Relaxed structures: amorphous Zr80Y13Al7 oxynitride with 33% N

A learned potential made each cell by melting and quenching, and DFT then relaxed it at 0 K.

A cell of the glass, with its volume free (Al3N20O42Y5Zr30), relaxed in r2SCAN+rVV10:
100
Lattice="10.9747 0 0 0 10.9747 0 0 0 10.9747" pbc="T T T"
Zr 10.748 0.386 0.148
Zr 1.918 7.904 0.157
Zr 2.113 2.78 0.342
N 8.802 6.93 0.258
N 7.995 9.674 0.333
Zr 4.485 5.714 0.357
N 3.793 1.589 0.547
O 6.102 6.915 0.595
O 6.46 1.742 0.662
O 3.426 9.341 0.686
O 0.245 9.501 0.914
N 9.136 1.309 1.206
O 9.642 3.997 1.434
Zr 7.564 8.079 1.513
Zr 7.374 0.195 1.591
O 0.82 1.541 1.571
N 0.575 6.626 1.606
N 3.332 6.869 1.609
O 4.758 4.4 2.102
Zr 5.034 2.356 2.218
O 1.722 3.875 2.156
O 5.387 10.408 2.451
Zr 10.242 2.319 2.621
Zr 3.965 8.672 2.595
Zr 0.084 8.581 2.74
Zr 2.063 5.891 3.008
O 9.036 7.67 2.991
Y 9.701 5.54 3.053
N 2.019 9.118 3.105
N 6.196 7.903 3.322
O 7.793 10.049 3.254
O 6.6 2.021 3.359
Al 2.088 2.793 3.524
O 3.642 2.054 3.65
Y 5.46 5.703 3.838
O 7.742 5.581 4.034
Al 6.026 9.692 4.009
O 9.187 1.398 4.094
O 3.533 6.856 4.216
O 1.005 1.573 4.252
O 10.471 3.774 4.268
Al 7.718 7.355 4.32
N 0.475 6.499 4.386
O 2.309 4.205 4.616
N 10.757 9.747 4.561
O 4.188 9.515 4.743
Zr 1.897 10.344 4.769
Zr 8.654 10.304 5.067
Y 7.125 2.574 5.415
O 5.298 4.117 5.364
Zr 10.425 1.835 5.732
N 8.604 8.194 5.686
N 6.61 10.113 5.721
Zr 0.662 4.755 5.794
Zr 10.795 7.95 5.894
Y 3.651 2.774 6.033
N 5.812 6.889 5.996
O 3.08 0.604 6.107
Zr 3.751 7.754 6.113
N 1.794 8.938 6.363
N 8.736 0.904 6.531
O 5.572 1.687 6.532
Zr 4.834 10.81 6.749
N 10.25 3.477 6.936
O 7.399 4.283 7.007
O 10.77 6.124 7.012
O 3.325 6.037 7.096
Zr 6.939 8.341 7.075
O 0.539 0.906 7.223
Zr 5.601 5.224 7.165
O 1.851 3.678 7.274
O 4.842 8.885 7.488
Zr 9.072 5.131 7.717
O 10.398 8.733 7.731
O 4.352 3.651 7.989
Zr 0.931 9.996 8.034
N 8.045 6.963 8.43
Zr 8.553 0.536 8.494
O 7.758 9.68 8.494
Zr 0.464 2.647 8.617
Zr 2.834 4.908 8.763
O 4.511 0.439 8.859
O 7.344 1.948 9.202
O 5.387 5.788 9.181
O 10.172 10.376 9.413
O 2.044 9.364 9.53
Zr 9.201 8.431 9.631
O 9.837 1.881 9.692
Y 5.264 2.443 9.712
N 9.04 4.588 9.672
N 1.509 1.187 9.943
N 1.071 4.148 9.932
O 0.13 7.292 9.908
O 2.912 6.525 10.033
Zr 7.318 5.909 10.123
Zr 3.283 10.928 10.366
O 3.684 3.996 10.472
Zr 8.297 2.89 10.857
O 6.619 4.133 10.896
Zr 10.586 5.629 10.862

A cell of the glass, with its volume free (Al2N21O41Y5Zr31), relaxed in r2SCAN+rVV10:
100
Lattice="11.0079 0 0 0 11.0079 0 0 0 11.0079" pbc="T T T"
O 10.1 6.946 0.002
N 1.488 2.135 0.13
Zr 10.553 2.919 0.097
Zr 10.991 9.031 0.09
N 8.544 4.059 0.3
Zr 4.973 0.763 0.357
Zr 6.828 5.141 0.502
O 1.327 10.6 0.601
Y 7.95 10.75 0.575
O 4.064 2.626 0.856
Zr 2.765 7.381 0.887
Zr 5.849 8.211 0.864
N 2.731 5.341 0.955
N 9.529 1.496 1.231
O 6.587 1.439 1.548
O 0.125 4.443 1.489
O 9.659 9.648 1.647
Zr 9.604 5.827 1.679
O 1.127 8.226 1.733
Zr 2.296 1.241 1.848
N 4.056 0.223 2.132
O 6.271 4.124 2.13
N 7.55 6.544 2.084
N 4.315 7.971 2.229
N 6.937 9.434 2.219
Zr 8.08 2.616 2.307
Zr 10.261 0.306 2.806
Zr 1.786 4.75 2.801
Y 4.946 2.53 3.038
O 8.955 4.281 3.115
O 10.031 7.14 3.06
N 2.701 2.959 3.231
Zr 8.382 8.448 3.311
O 1.07 0.836 3.465
Zr 5.428 10.083 3.488
Zr 7.037 5.326 3.868
Y 0.77 8.248 3.902
N 9.028 1.447 3.975
Al 4.112 7.206 3.955
N 2.345 6.385 4.153
O 9.851 9.775 4.178
O 6.789 3.112 4.267
N 0.459 4.212 4.417
O 5.26 5.918 4.364
O 5.448 0.86 4.514
O 7.827 7.223 4.912
N 4.75 8.729 4.914
O 7.374 9.77 4.922
Zr 1.615 2.371 4.951
Zr 9.642 3.391 4.959
Al 8.806 10.869 5.362
O 8.278 4.764 5.522
O 1.662 9.367 5.504
O 10.871 7.144 5.662
Zr 1.347 5.61 5.88
O 2.903 1.282 5.972
Zr 6.443 2.053 6.027
O 10.835 2.131 6.098
Y 3.487 10.194 6.203
Zr 6.421 8.343 6.324
Zr 9.085 6.361 6.484
O 8.067 1.008 6.586
O 4.938 3.458 6.567
O 2.037 3.742 6.626
O 9.877 10.318 6.721
O 10.467 4.792 6.992
O 5.171 0.864 7.2
Y 0.447 8.915 7.269
O 7.266 3.416 7.541
N 7.158 6.664 7.498
Zr 3.625 2.247 7.706
O 4.301 6.374 7.651
O 1.636 6.758 7.682
O 4.83 9.021 7.676
Zr 0.232 3.095 7.894
Zr 5.627 4.948 7.86
N 7.443 9.478 7.873
N 9.862 7.311 8.247
O 2.407 9.691 8.159
O 1.678 1.749 8.337
Zr 9.079 0.003 8.447
Zr 3.305 7.814 8.648
Zr 5.838 10.582 8.73
O 3.809 3.878 8.943
N 9.814 2.234 9.138
Zr 8.052 7.854 9.078
O 0.051 10.345 9.189
Zr 0.309 6.352 9.349
Zr 7.815 2.89 9.368
N 3.919 0.795 9.544
N 7.324 0.946 9.517
O 0.774 4.32 9.608
Zr 1.876 0.263 9.684
O 6.223 4.34 9.746
N 1.513 7.842 10.079
O 8.973 9.513 10.091
O 4.216 7.688 10.441
O 6.889 6.987 10.519
Zr 2.809 3.741 10.685
N 5.876 9.966 10.735

A cell of the glass, with its volume free (Al3N20O42Y5Zr30), relaxed in r2SCAN+rVV10:
100
Lattice="11.036 0 0 0 11.036 0 0 0 11.036" pbc="T T T"
N 3.05 1.775 0.014
N 6.184 9.815 0.104
Zr 4.682 0.41 0.296
O 10.386 4.784 0.322
N 7.576 5.384 0.47
Zr 1.479 2.934 0.61
O 2.228 4.989 0.852
Zr 7.789 10.884 0.991
Zr 8.742 3.708 1.105
O 9.405 9.614 1.131
N 0.399 7.852 1.229
O 6.085 1.367 1.339
Zr 2.447 8.139 1.34
O 8.839 1.594 1.431
N 3.543 10.066 1.504
N 0.97 0.95 1.638
O 6.807 7.644 1.732
O 4.209 7.11 1.928
Zr 6.419 5.656 2.242
Zr 5.313 8.964 2.184
N 4.837 4.31 2.263
Y 0.154 5.808 2.259
O 10.369 3.451 2.589
O 7.435 3.87 2.717
Zr 10.376 1.311 2.788
O 6.881 10.211 2.76
Zr 5.703 2.659 2.91
Zr 10.465 8.929 2.953
Zr 2.329 0.313 3.109
O 9.47 7.105 3.062
O 1.428 9.514 3.072
Zr 3.325 5.408 3.186
O 1.954 6.927 3.182
O 1.873 4.002 3.345
O 3.855 1.686 3.508
N 9.55 10.76 3.891
O 5.992 6.379 4.125
O 0.934 1.597 4.213
O 4.758 8.853 4.158
Al 7.797 10.239 4.237
Zr 0.159 3.586 4.678
O 10.785 5.519 4.693
O 5.663 3.121 4.928
Y 2.064 8.421 4.921
O 10.867 8.368 4.884
O 7.672 8.569 4.887
Al 6.016 7.954 4.981
O 7.301 0.686 5.088
Zr 9.343 6.909 5.147
Zr 3.206 2.927 5.157
N 3.509 5.026 5.307
O 2.571 10.594 5.308
O 9.52 2.741 5.481
O 8.04 5.385 5.732
Y 5.67 5.208 6.015
Zr 9.254 0.743 6.185
N 1.457 3.51 6.272
Zr 6.118 1.754 6.428
O 5.599 7.384 6.58
N 4.028 2.075 6.834
O 1.821 7.325 6.755
O 5.499 10.869 6.931
Zr 8.47 3.908 7.087
Zr 2.198 5.352 7.097
Zr 3.434 11.01 7.063
O 9.787 7.203 7.171
O 8.605 10.121 7.191
N 7.94 1.757 7.561
O 6.324 3.785 7.609
O 10.553 1.025 7.693
Zr 0.918 2.572 8.1
O 3.838 6.028 8.1
O 3.459 9.156 8.072
N 10.115 3.756 8.299
Zr 9.305 8.631 8.336
N 2.259 0.931 8.501
Zr 4.978 7.748 8.453
O 8.122 5.394 8.584
Y 6.828 10.679 8.713
Zr 1.684 8.062 8.772
O 6.98 8.49 8.771
O 0.833 6.207 8.884
N 2.315 3.973 8.965
Zr 3.798 2.442 9.063
Zr 9.336 1.808 9.33
O 5.204 0.937 9.418
Zr 10.038 5.533 9.47
N 0.135 9.271 9.454
Zr 6.642 4.614 9.765
O 8.523 0.08 10.031
N 5.561 6.494 10.009
N 9.17 7.482 10.128
N 0.182 2.08 10.245
O 4.776 3.908 10.159
Zr 3.401 5.499 10.235
O 8 3.039 10.32
Y 1.288 0.149 10.384
N 2.882 7.622 10.368
Zr 7.183 7.578 10.77
Al 10.348 8.551 11.022

A cell of the glass, with its volume free (Al2N21O41Y5Zr31), relaxed in r2SCAN+rVV10:
100
Lattice="11.0018 0 0 0 11.0018 0 0 0 11.0018" pbc="T T T"
O 0.804 8.956 0.143
N 8.958 8.539 0.299
O 3.107 3.308 0.371
O 3.629 8.916 0.525
Zr 10.181 10.381 0.499
O 6.548 10.843 0.538
Zr 7.778 1.619 0.63
O 10.858 6.35 0.687
O 0.641 0.89 0.987
O 9.409 2.786 1.125
O 7.986 5.412 1.224
O 6.154 7.56 1.161
O 4.527 5.43 1.326
Zr 7.353 9.195 1.325
O 0.652 3.82 1.393
Y 2.727 10.931 1.49
O 6.498 2.72 1.753
Zr 4.02 7.414 1.84
O 8.789 0.039 1.927
Zr 9.853 4.851 1.86
Zr 2.659 4.18 2.149
Zr 0.574 7.596 2.137
O 2.306 6.26 2.253
Zr 10.988 2.102 2.738
Y 6.401 5.37 2.706
O 2.161 8.851 2.843
O 3.954 1.34 2.86
N 10.345 9.028 3.3
O 7.055 9.481 3.31
O 1.331 0.52 3.387
N 10.748 6.174 3.406
Zr 5.811 2.228 3.602
N 9.788 3.679 3.622
N 1.567 3.145 3.727
N 4.831 7.321 3.726
O 4.025 4.373 3.864
Zr 8.684 10.59 4.066
N 7.67 6.698 4.227
O 9.925 1.141 4.292
N 6.906 3.854 4.423
Zr 1.026 9.75 4.365
N 7.192 1.053 4.541
Zr 2.748 1.494 4.57
Zr 9.599 7.358 4.688
Zr 0.307 4.521 4.833
Zr 6.367 8.294 4.782
Zr 3.692 6.148 5.049
Zr 8.632 2.681 5.169
O 2.876 10.44 5.191
O 4.708 1.867 5.414
O 0.592 8.137 5.64
O 8.575 9.115 5.597
Zr 7.066 5.355 5.868
O 2.085 5.217 6.107
N 10.479 3.312 6.228
O 9.816 5.938 6.187
O 0.237 10.779 6.237
N 5.869 9.782 6.275
N 5.018 5.369 6.379
N 2.284 2.154 6.532
O 3.741 7.663 6.499
Zr 6.244 0.814 6.627
Zr 3.993 3.503 6.652
O 6.771 7.32 6.745
Zr 3.791 9.722 6.837
O 8.287 1.304 6.912
Zr 0.385 1.661 7.138
N 7.82 4.052 7.213
Zr 0.303 9.017 7.39
Zr 7.638 9.008 7.728
O 5.491 2.61 7.768
Zr 9.681 4.586 7.84
O 4.486 0.289 7.939
Zr 5.135 6.973 8.146
Zr 1.898 5.551 8.221
O 2.001 9.796 8.166
O 9.573 8.912 8.412
O 7.142 10.885 8.499
O 9.783 2.584 8.609
Al 6.67 3.652 8.598
N 3.312 3.991 8.554
Al 8.462 1.302 8.748
N 0.899 7.412 8.68
O 4.186 8.756 8.719
O 1.11 1.395 9.003
Y 3.182 1.717 9.052
O 0.484 4.499 9.054
N 6.597 8.091 9.264
N 5.988 5.211 9.402
N 8.954 5.983 9.385
N 3.305 6.5 9.628
O 7.314 2.412 9.731
Zr 2.421 8.451 9.76
Y 5.345 10.25 9.813
Zr 10.246 7.389 10.027
N 9.308 0.611 10.262
Zr 4.137 4.785 10.311
Y 0.011 2.563 10.459
Zr 7.316 6.458 10.47
O 3.669 0.401 10.645

A cell of the glass, with its volume free (Al3N20O42Y5Zr30), relaxed in r2SCAN+rVV10:
100
Lattice="11.1121 0 0 0 11.1121 0 0 0 11.1121" pbc="T T T"
O 8.756 0.469 0.142
N 0.807 9.983 0.171
O 3.84 8.805 0.442
Zr 10.697 0.513 0.513
N 2.709 5.98 0.483
O 8.081 3.147 0.713
Zr 6.611 4.607 0.666
O 2.734 3.024 0.965
O 9.336 7.894 1.067
O 6.151 0.721 1.272
Zr 5.406 9.864 1.309
N 3.646 0.248 1.37
O 10.319 4 1.583
Zr 4.667 2.152 1.764
O 4.758 4.538 1.94
O 0.743 1.361 2.028
Y 0.035 8.726 2.115
Zr 0.998 3.422 2.182
Al 3.358 5.666 2.162
N 7.437 5.586 2.272
O 10.033 10.625 2.323
Y 7.943 0.249 2.399
N 7.001 9.246 2.511
Zr 8.085 7.505 2.715
N 6.57 2.916 3.007
Zr 8.557 3.601 3.076
O 1.961 5.014 3.071
Zr 2.916 10.964 3.273
O 4.388 9.706 3.471
O 4.1 6.374 3.618
N 1.128 9.892 3.621
O 9.061 1.632 3.727
N 3.925 1.763 3.674
O 9.877 7.501 3.696
Zr 5.936 5.364 3.816
Zr 10.971 0.763 3.874
O 0.213 2.959 4.024
O 6.843 0.217 4.514
O 6.858 7.131 4.45
Zr 5.775 2.086 4.753
Y 6.073 9.216 4.793
O 1.684 0.956 4.863
N 8.422 4.6 4.888
Zr 2.349 5.768 5.02
Al 2.933 2.128 5.176
O 5.277 4.053 5.171
O 1.985 7.708 5.385
Zr 9.713 6.34 5.485
O 10.151 10.731 5.475
Zr 0.765 9.369 5.61
O 2.393 3.71 5.674
N 0.38 5.459 5.853
Zr 8.292 0.509 6.006
Zr 0.308 3.35 6.174
O 7.052 2.101 6.359
N 4.181 1.869 6.484
O 3.751 5.921 6.462
O 7.597 9.574 6.541
N 9.664 2.252 6.564
N 10.472 8.016 6.559
O 4.849 9.704 6.73
O 2.206 10.039 6.804
Zr 8.078 3.87 6.908
Zr 4.397 4.072 7.144
Y 3.302 8.051 7.194
O 9.184 5.562 7.412
O 1.015 1.728 7.476
Zr 3.761 0.248 7.568
N 6.277 4.614 7.749
Zr 9.348 9.121 7.862
O 8.447 0.137 8.111
O 0.423 4.065 8.175
Zr 0.231 6.164 8.165
Zr 10.063 1.393 8.391
Zr 6.247 9.438 8.471
O 2.11 6.69 8.62
O 10.843 10.523 8.643
O 5.472 0.306 8.652
N 5.041 7.791 8.673
N 3.254 3.851 8.887
Zr 6.456 6.26 8.952
N 7.866 8.029 8.957
Zr 1.665 2.599 9.111
O 8.584 2.775 9.078
N 10.65 7.957 9.257
O 2.467 9.104 9.3
O 2.787 0.817 9.401
Al 0.679 9.306 9.518
O 10.505 5.508 10.083
Y 6.908 1.192 10.237
Zr 3.531 7.284 10.236
N 11.048 2.169 10.314
O 7.932 5.413 10.352
Zr 9.198 7.13 10.36
Zr 9.607 3.767 10.6
N 5.242 5.81 10.559
O 6.228 9.955 10.555
Zr 3.767 4.307 10.765
Zr 2.771 10.516 10.864
O 5.435 2.937 11.015

A cell of the glass, with its volume free (Al3N20O40Y5Zr29), relaxed in r2SCAN+rVV10:
97
Lattice="10.8375 0 0 0 10.8375 0 0 0 10.8375" pbc="T T T"
Zr 7.848 0.116 0.094
Zr 5.718 5.342 0.092
O 9.385 6.576 0.238
N 7.484 4.129 0.524
O 2.411 1.597 0.65
O 6.369 9.64 0.675
Zr 10.668 8.063 0.779
O 9.526 9.927 0.911
Zr 2.675 6.227 0.954
O 6.54 7.042 1.058
O 10.771 1.632 1.217
Zr 9.192 2.949 1.436
N 1.648 4.557 1.427
O 1.115 9.776 1.422
N 7.833 1.378 1.721
O 4.9 1.454 1.654
N 4.74 4.907 1.816
Zr 8.301 6.175 2.038
N 1.098 7.131 2.218
O 3.698 7.555 2.206
Zr 5.583 10.368 2.432
O 3.589 10.322 2.619
Zr 2.732 1.382 2.65
Y 6.042 3.056 2.707
O 9.296 7.736 2.701
N 9.541 4.568 2.752
Y 10.086 10.728 2.882
Zr 2.168 8.773 2.98
Zr 5.285 6.462 3.119
Zr 0.629 5.382 3.192
O 5.939 8.537 3.533
N 7.085 5.444 3.59
O 1.529 3.249 3.67
O 4.059 2.391 3.908
N 1.418 0.513 4.019
N 9.527 1.951 3.995
N 6.192 0.367 4.186
O 0.352 9.079 4.19
O 8.555 9.974 4.435
Zr 8.592 4.467 4.726
N 4.511 5.533 4.841
O 2.839 8.557 4.911
Zr 0.449 2.089 5.004
Zr 3.016 3.976 4.953
N 1.845 5.738 5.018
Zr 8.066 1.17 5.109
N 6.83 2.889 5.142
N 9.991 6.018 5.069
Zr 9.604 8.087 5.116
Zr 6.581 9.355 5.282
Zr 4.973 1.407 5.616
Zr 1.493 9.924 5.819
Zr 3.409 6.902 6.144
Zr 5.767 4.517 6.162
O 3.342 0.242 6.313
O 9.912 3.547 6.284
O 1.565 3.404 6.371
O 5.161 8.254 6.36
Zr 0.41 5.207 6.515
O 7.448 5.602 6.521
N 4.215 3.085 6.558
N 7.991 8.443 6.589
O 0.679 0.85 6.684
N 10.789 8.702 6.788
O 5.919 10.774 6.801
O 8.775 0.618 6.953
N 4.833 5.871 7.518
Zr 6.553 7.112 7.616
O 2.652 8.686 7.559
Y 2.464 1.848 7.721
O 2.193 5.967 7.701
Zr 4.433 9.772 7.871
Zr 9.215 9.671 8.034
Y 9.781 2.223 8.195
O 10.386 6.095 8.246
O 8.064 3.641 8.541
Zr 1.008 7.752 8.491
Al 3.578 5.09 8.651
O 3.733 0.428 9.006
O 5.458 8.519 9.084
O 0.884 1.61 9.27
O 2.729 3.594 9.289
O 7.13 6.493 9.49
O 7.984 9.089 9.533
N 0.048 9.204 9.542
O 9.351 0.571 9.559
O 5.358 3.758 9.598
Zr 9.05 5.241 9.562
Al 6.998 3.105 9.794
O 6.59 1.418 9.907
O 3.897 6.01 10.134
N 10.121 3.679 10.315
Y 4.399 1.89 10.419
O 1.37 7.107 10.422
Al 6.682 8.202 10.4
Zr 0.367 0.119 10.608
Zr 1.243 3.231 10.782
